Relaxed structures: Pm-3m BaNbO3(110) on Fm-3m HfB12(110)

3 cells of BaNbO3(110) on 2 of HfB12(110), with [1-11] along [001]; the film is strained by +4.0% and +4.0% in the plane and −2.8% along its normal. The learned potential PET-MAD placed the film on the substrate, for up to three pairs of terminations. DFT then relaxed up to 6 Å on each side of the interface, with the rest of the substrate held and the rest of the film rigid, and the same atoms of each slab alone.

The interface (96 B, 12 Ba, 8 Hf, 12 Nb and 36 O atoms), relaxed in r2SCAN+rVV10:
164
Lattice="0 7.3636 0 -10.4137 0 0 0 0 34.56" pbc="T T F"
B -8.672 3.676 6.807
B -6.93 3.676 6.808
B -3.465 3.676 6.807
B -1.723 3.676 6.808
Hf -10.405 7.362 6.839
Hf -5.198 7.362 6.839
B -9.578 2.297 7.082
B -6.032 2.289 7.079
B -4.372 2.297 7.082
B -0.825 2.289 7.079
B -9.576 5.055 7.101
B -6.033 5.064 7.094
B -4.369 5.055 7.101
B -0.826 5.064 7.094
B -7.818 0.001 7.187
B -2.611 0.001 7.187
B -8.696 1.183 8.049
B -6.915 1.168 8.043
B -3.489 1.183 8.049
B -1.708 1.168 8.043
B -5.214 3.675 7.955
B -0.007 3.675 7.955
B -6.914 6.196 8.046
B -1.707 6.196 8.046
B -8.696 6.181 8.053
B -3.489 6.181 8.053
B -9.569 0.002 9.079
B -6.044 0.002 9.081
B -4.362 0.002 9.079
B -0.837 0.002 9.081
Hf -7.808 3.687 9.201
Hf -2.601 3.687 9.201
B -5.207 3.682 9.704
B -0.001 3.682 9.704
B -8.68 1.29 9.839
B -6.938 1.29 9.835
B -3.473 1.29 9.839
B -1.732 1.29 9.835
B -8.678 6.077 9.841
B -6.938 6.078 9.838
B -3.471 6.077 9.841
B -1.731 6.078 9.838
B -7.808 0.002 10.713
B -2.601 0.002 10.713
B -9.531 2.461 10.66
B -6.087 2.459 10.66
B -4.325 2.461 10.66
B -0.88 2.459 10.66
B -9.532 4.905 10.659
B -6.088 4.905 10.659
B -4.325 4.905 10.659
B -0.881 4.905 10.659
Hf -10.259 0.019 11.419
Hf -5.316 7.358 11.415
B -8.654 3.682 11.596
B -6.959 3.685 11.607
B -3.506 3.678 11.643
B -1.813 3.703 11.585
B -6.12 2.332 12.404
B -4.385 2.297 12.386
B -9.566 2.41 12.427
B -6.104 5.024 12.399
B -4.367 5.045 12.4
B -7.841 7.343 12.406
B -9.554 4.919 12.51
B -2.391 7.362 12.491
B -0.968 2.56 12.563
B -0.947 4.795 12.643
B -5.237 3.667 13.136
B -8.697 1.219 13.186
B -3.633 1.026 13.269
B -6.898 1.146 13.333
B -8.68 6.083 13.339
B -6.88 6.241 13.302
B -3.604 6.333 13.271
B -1.909 1.39 13.46
B -10.307 3.619 13.51
B -1.895 5.99 13.57
B -0.903 0.067 13.943
Hf -7.672 3.629 13.892
Hf -2.828 3.637 13.967
B -9.614 0.059 14.128
B -4.355 7.332 14.62
B -6.141 7.354 14.631
B -5.268 3.695 14.743
B -8.753 1.465 14.922
B -3.421 1.42 15.028
B -7.161 5.934 15.037
B -3.221 5.939 14.964
B -6.989 1.449 15.134
B -8.932 6.104 15.093
B -1.66 1.027 15.221
B -9.592 2.966 15.176
B -0.53 3.902 15.165
B -1.52 6.519 15.29
B -4.264 2.796 15.745
B -4.187 4.61 15.72
B -7.9 0.044 15.825
B -6.098 4.745 15.766
B -0.937 2.429 15.92
B -6.036 2.724 15.934
B -0.23 5.576 15.9
B -2.925 0.029 15.985
B -9.435 4.508 16.002
O -5.072 5.178 16.798
O -7.989 7.35 17.232
O -1.006 2.586 17.315
Ba -5.46 0.089 17.935
Nb -9.231 5.871 17.874
Nb -2.077 1.038 18.024
Ba -2.221 4.765 17.971
Ba -8.984 2.261 18.085
Nb -5.724 3.623 18.113
O -0.465 7.241 18.131
O -3.63 2.18 18.312
O -7.331 4.633 18.263
O -9.986 4.762 19.342
O -6.419 2.269 19.388
O -4.666 4.741 19.485
O -2.922 7.157 19.451
O -1.178 2.236 19.735
O -8.219 7.248 19.708
Nb -7.303 1.071 20.889
Ba -3.801 2.336 20.909
O -8.983 2.392 20.929
Nb -0.364 3.522 20.895
Ba -7.322 4.842 20.909
O -2.08 4.773 20.916
Nb -3.796 6.028 20.908
O -5.532 7.239 20.896
Ba -0.34 7.207 20.872
O -6.41 2.342 22.325
O -1.2 2.342 22.326
O -9.881 4.797 22.325
O -4.671 4.797 22.326
O -8.143 7.251 22.326
O -2.939 7.251 22.325
Nb -2.08 1.103 23.732
Ba -9.049 2.292 23.709
Nb -5.551 3.558 23.732
Ba -2.106 4.747 23.709
Nb -9.022 6.012 23.732
Ba -5.578 7.201 23.709
O -3.809 2.34 23.759
O -7.28 4.794 23.759
O -0.338 7.249 23.759
O -6.472 2.252 25.01
O -9.943 4.706 25.01
O -3.001 7.161 25.01
O -1.281 2.233 25.286
O -4.752 4.688 25.286
O -8.223 7.142 25.286
Nb -7.179 1.244 26.503
O -9.018 2.34 26.469
Nb -0.236 3.699 26.503
O -2.075 4.795 26.469
Nb -3.707 6.153 26.503
O -5.546 7.249 26.469
Ba -3.844 2.285 26.609
Ba -7.316 4.74 26.609
Ba -0.373 7.195 26.609
O -6.398 2.36 27.715
O -9.869 4.815 27.715
O -2.926 7.269 27.715

The strained slab of Pm-3m BaNbO3(110) alone (12 Ba, 12 Nb and 36 O atoms), relaxed in r2SCAN+rVV10:
60
Lattice="0 7.3636 0 -10.4137 0 0 0 0 24" pbc="T T F"
O -1.304 2.235 6.632
O -4.775 4.69 6.632
O -8.247 7.144 6.632
Ba -9.156 2.148 7.74
Ba -2.213 4.603 7.74
Ba -5.684 7.058 7.74
Nb -2.067 1.092 7.837
Nb -5.538 3.546 7.837
Nb -9.01 6.001 7.837
O -3.947 2.199 7.856
O -7.418 4.653 7.856
O -0.476 7.108 7.856
O -6.6 2.102 9.015
O -10.071 4.556 9.015
O -3.129 7.011 9.015
O -1.402 2.095 9.345
O -4.873 4.549 9.345
O -8.344 7.004 9.345
Nb -7.396 0.975 10.596
O -9.123 2.21 10.56
Ba -3.943 2.163 10.63
Nb -0.454 3.429 10.596
Ba -7.414 4.618 10.63
O -2.18 4.664 10.56
Nb -3.925 5.884 10.596
O -5.652 7.119 10.56
Ba -0.472 7.072 10.63
O -6.513 2.218 11.999
O -1.303 2.218 11.999
O -9.984 4.673 11.999
O -4.774 4.673 11.999
O -8.246 7.127 11.999
O -3.042 7.127 11.999
Nb -2.183 0.979 13.405
Ba -9.152 2.168 13.383
O -3.912 2.215 13.433
Nb -5.654 3.434 13.405
Ba -2.209 4.623 13.383
O -7.383 4.67 13.433
Nb -9.125 5.888 13.405
Ba -5.681 7.077 13.383
O -0.441 7.125 13.433
O -6.575 2.128 14.683
O -10.046 4.582 14.683
O -3.103 7.037 14.683
O -1.383 2.109 14.96
O -4.855 4.564 14.96
O -8.326 7.018 14.96
O -9.12 2.216 16.143
O -2.178 4.671 16.143
O -5.649 7.125 16.143
Nb -7.281 1.12 16.177
Nb -0.339 3.575 16.177
Nb -3.81 6.029 16.177
Ba -3.947 2.161 16.283
Ba -7.418 4.616 16.283
Ba -0.476 7.071 16.283
O -6.501 2.236 17.389
O -9.972 4.691 17.389
O -3.029 7.145 17.389

The interface (96 B, 12 Ba, 8 Hf, 12 Nb and 36 O atoms), relaxed in r2SCAN+rVV10:
164
Lattice="0 7.3636 0 -10.4137 0 0 0 0 34.56" pbc="T T F"
B -9.456 2.848 6.53
B -4.249 2.848 6.53
B -9.448 4.519 6.526
B -4.241 4.519 6.526
B -8.244 7.362 6.531
B -3.037 7.362 6.531
B -5.826 2.184 6.573
B -0.619 2.184 6.573
B -5.807 5.2 6.564
B -0.6 5.2 6.564
B -6.857 0.953 6.935
B -1.65 0.953 6.935
B -6.855 6.418 6.923
B -1.648 6.418 6.923
B -8.628 1.474 7.196
B -3.421 1.474 7.196
B -8.618 5.884 7.206
B -3.411 5.884 7.206
B -5.586 3.688 7.268
B -0.379 3.688 7.268
B -9.445 7.361 7.89
B -4.239 7.361 7.89
B -5.936 7.361 8.067
B -0.729 7.361 8.067
Hf -7.792 3.681 8.332
Hf -2.585 3.681 8.332
B -6.91 1.242 8.894
B -1.703 1.242 8.894
B -6.913 6.12 8.892
B -1.706 6.12 8.892
B -8.668 1.273 8.959
B -3.461 1.273 8.959
B -5.306 3.683 8.965
B -0.099 3.683 8.965
B -8.666 6.088 8.962
B -3.459 6.088 8.962
B -7.811 -0.001 9.812
B -2.604 -0.001 9.812
B -9.536 2.441 9.798
B -6.095 2.39 9.819
B -4.329 2.441 9.798
B -0.888 2.39 9.819
B -9.537 4.924 9.801
B -4.33 4.924 9.801
B -6.099 4.973 9.816
B -0.892 4.973 9.816
Hf -5.207 0 10.69
Hf 0 0 10.69
B -8.646 3.682 10.69
B -6.975 3.682 10.69
B -3.439 3.682 10.69
B -1.768 3.682 10.69
B -7.785 0.013 11.479
B -2.634 0.003 11.522
B -9.563 2.441 11.561
B -0.93 2.388 11.563
B -6.099 2.468 11.614
B -4.332 2.464 11.592
B -9.555 4.912 11.575
B -6.103 4.913 11.611
B -4.327 4.907 11.593
B -0.916 4.951 11.573
B -8.702 6.128 12.335
B -8.699 1.271 12.355
B -6.942 1.273 12.395
B -3.502 1.279 12.418
B -0.087 3.647 12.415
B -6.939 6.121 12.392
B -3.496 6.088 12.428
B -1.749 6.115 12.416
B -1.765 1.262 12.464
B -5.191 3.694 12.55
Hf -7.844 3.728 13.085
Hf -2.573 3.693 13.074
B -9.579 0.008 13.198
B -6.055 0.011 13.237
B -4.38 0.006 13.186
B -0.841 7.361 13.208
B -8.687 1.237 14.139
B -0.182 3.602 14.07
B -8.677 6.145 14.109
B -6.926 1.229 14.186
B -3.481 1.152 14.206
B -6.91 6.152 14.187
B -3.53 6.211 14.227
B -1.728 6.197 14.208
B -1.69 1.112 14.313
B -5.066 3.699 14.276
B -9.575 4.869 14.784
B -0.849 4.958 14.917
B -9.576 2.424 15.001
B -4.347 2.301 15.138
B -6.025 2.364 15.089
B -6.064 4.994 15.086
B -7.834 7.351 15.139
B -0.812 2.266 15.2
B -4.382 5.078 15.208
B -2.627 7.333 15.25
B -3.479 3.692 15.458
B -1.768 3.656 15.523
Hf -10.289 7.176 15.474
Hf -5.266 0.023 15.609
B -8.53 3.884 15.613
B -6.746 3.76 16.049
Nb -7.929 2.013 16.462
O -2.909 7.349 16.667
Nb -10.282 4.063 16.855
O -10.104 5.975 17.251
O -6.604 3.433 17.436
O -5.429 7.327 17.676
O -9.328 2.614 17.992
Ba -4.129 2.905 18.25
Ba -7.501 5.712 18.212
Nb -3.737 6.515 18.4
O -2.498 5.19 18.452
Ba -0.493 0.643 18.585
O -3.133 0.437 19.672
O -4.869 5.448 19.697
O -8.316 0.354 19.887
O -1.401 2.724 19.884
O -6.295 2.916 20.012
O -9.805 5.37 19.97
Ba -8.995 2.944 20.805
Ba -5.749 0.511 21.145
Ba -2.018 5.241 21.127
Nb -5.662 4.168 21.217
Nb -9.147 6.628 21.189
O -0.427 0.399 21.262
Nb -2.169 1.784 21.299
O -3.863 2.989 21.283
O -7.285 5.362 21.266
O -8.215 0.484 22.654
O -3.005 0.484 22.654
O -6.476 2.939 22.654
O -1.272 2.939 22.654
O -9.947 5.393 22.654
O -4.744 5.394 22.654
Ba -0.44 0.434 24.038
Ba -3.911 2.889 24.038
Ba -7.382 5.343 24.038
O -5.614 0.482 24.088
Nb -7.356 1.7 24.06
O -9.085 2.936 24.088
Nb -0.413 4.155 24.06
O -2.143 5.391 24.088
Nb -3.885 6.609 24.06
O -8.277 0.394 25.338
O -1.334 2.849 25.338
O -4.805 5.303 25.338
O -3.085 0.376 25.615
O -6.557 2.83 25.615
O -10.028 5.285 25.615
O -0.409 0.482 26.798
Nb -2.041 1.841 26.832
O -3.88 2.937 26.798
Nb -5.512 4.295 26.832
O -7.351 5.392 26.798
Nb -8.983 6.75 26.832
Ba -5.649 0.428 26.938
Ba -9.12 2.882 26.938
Ba -2.178 5.337 26.938
O -8.203 0.503 28.044
O -1.26 2.957 28.044
O -4.731 5.412 28.044

The interface (96 B, 12 Ba, 8 Hf, 12 Nb and 36 O atoms), relaxed in r2SCAN+rVV10:
164
Lattice="0 7.3636 0 -10.4137 0 0 0 0 35.84" pbc="T T F"
B -6.364 2.258 6.954
B -1.158 2.258 6.954
B -6.366 5.118 6.959
B -1.159 5.118 6.959
B -5.714 3.687 7.209
B -0.507 3.687 7.209
B -7.119 0.945 7.519
B -1.912 0.945 7.519
B -7.129 6.425 7.522
B -1.922 6.425 7.522
B -5.829 0 8.32
B -0.623 0 8.32
B -9.322 0.001 8.443
B -4.115 0.001 8.443
Hf -7.63 3.685 8.654
Hf -2.424 3.685 8.654
B -8.444 1.356 8.887
B -3.237 1.356 8.887
B -5.244 3.684 8.925
B -0.037 3.684 8.925
B -8.443 6.011 8.889
B -3.236 6.011 8.889
B -6.789 1.178 9.241
B -1.582 1.178 9.241
B -6.79 6.188 9.241
B -1.583 6.188 9.241
B -9.39 2.576 9.803
B -4.183 2.576 9.803
B -9.389 4.787 9.803
B -4.182 4.787 9.803
B -7.99 0.002 9.968
B -2.783 0.002 9.968
B -5.957 2.408 10.016
B -0.75 2.408 10.016
B -5.958 4.958 10.013
B -0.751 4.958 10.013
B -8.563 3.682 10.912
B -6.881 3.684 10.91
B -3.356 3.682 10.912
B -1.674 3.684 10.91
Hf -5.314 0.002 11.04
Hf -0.107 0.002 11.04
B -7.873 0 11.661
B -2.666 0 11.661
B -9.518 2.409 11.66
B -4.311 2.409 11.66
B -9.516 4.954 11.659
B -4.309 4.954 11.659
B -6.05 2.417 11.76
B -0.844 2.417 11.76
B -6.05 4.946 11.759
B -0.843 4.946 11.759
B -3.552 1.198 12.529
B -6.935 6.166 12.469
B -1.746 6.159 12.457
B -8.737 1.212 12.556
B -6.949 1.239 12.579
B -1.763 1.267 12.572
B -10.303 3.688 12.63
B -5.123 3.709 12.605
B -3.497 6.088 12.646
B -8.671 6.062 12.66
Hf -7.763 3.588 13.219
Hf -2.58 3.588 13.255
B -0.924 0.015 13.45
B -9.653 7.338 13.428
B -4.467 7.347 13.46
B -6.146 7.355 13.532
B -7.174 5.96 14.136
B -1.929 6.018 14.137
B -3.507 1.15 14.33
B -10.195 3.69 14.338
B -5.028 3.756 14.292
B -8.716 1.087 14.398
B -6.965 1.294 14.419
B -1.749 1.315 14.405
B -8.851 6.244 14.519
B -3.664 6.252 14.534
B -6.333 4.757 14.94
B -1.075 4.794 14.894
B -4.357 2.403 15.027
B -9.62 2.283 15.158
B -6.1 2.578 15.214
B -0.908 2.558 15.312
B -2.483 7.322 15.28
B -9.874 5.077 15.439
B -7.654 7.257 15.37
B -4.726 5.125 15.496
Hf -0.107 0.113 15.694
Hf -5.236 0.262 15.887
B -8.883 3.648 15.864
B -3.692 3.755 15.885
B -7.237 3.817 16.019
B -2.056 3.874 15.974
B -0.972 5.118 16.576
B -6.191 5.172 16.633
B -4.592 2.494 16.674
B -10.029 2.421 16.797
B -2.102 6.536 16.816
B -6.209 2.973 17.038
B -7.136 6.718 17.048
B -9.949 4.251 17.112
B -1.083 3.261 17.153
B -4.716 4.221 17.245
O -2.868 6.69 17.924
O -6.615 2.184 18.139
O -9.439 4.516 18.397
Nb -7.038 0.494 18.992
Ba -3.568 1.797 19.242
Nb -10.381 2.882 19.186
Nb -3.603 5.432 19.341
Ba -0.102 6.669 19.345
Ba -7.076 4.363 19.416
O -2.045 4.422 19.433
O -5.402 6.839 19.407
O -8.866 1.574 19.457
O -1.055 1.768 20.505
O -7.987 6.619 20.604
O -4.526 4.289 20.678
O -2.839 6.785 20.733
O -6.137 1.869 20.812
O -9.697 4.13 20.849
Nb -1.887 0.609 22.107
Ba -8.749 1.786 22.073
O -3.566 1.873 22.135
Nb -5.337 3.041 22.108
Ba -1.821 4.243 22.109
Nb -8.815 5.491 22.101
O -0.142 6.719 22.086
Ba -5.378 6.775 22.096
O -7.061 4.293 22.164
O -6.192 1.834 23.52
O -0.989 1.834 23.52
O -9.664 4.288 23.52
O -4.46 4.289 23.52
O -7.931 6.743 23.52
O -2.721 6.743 23.52
Nb -7.072 0.595 24.926
Ba -3.627 1.784 24.903
Nb -0.13 3.05 24.926
Ba -7.098 4.239 24.903
Nb -3.601 5.504 24.926
Ba -0.156 6.693 24.903
O -8.801 1.831 24.953
O -1.859 4.286 24.953
O -5.33 6.74 24.953
O -1.05 1.744 26.204
O -4.521 4.198 26.204
O -7.993 6.653 26.204
O -6.273 1.725 26.48
O -9.744 4.18 26.48
O -2.801 6.634 26.48
Nb -1.757 0.736 27.697
O -3.596 1.832 27.663
Nb -5.228 3.191 27.697
O -7.067 4.287 27.663
Nb -8.7 5.645 27.697
O -0.125 6.741 27.663
Ba -8.836 1.777 27.803
Ba -1.894 4.232 27.803
Ba -5.365 6.686 27.803
O -0.976 1.852 28.909
O -4.447 4.307 28.909
O -7.919 6.761 28.909
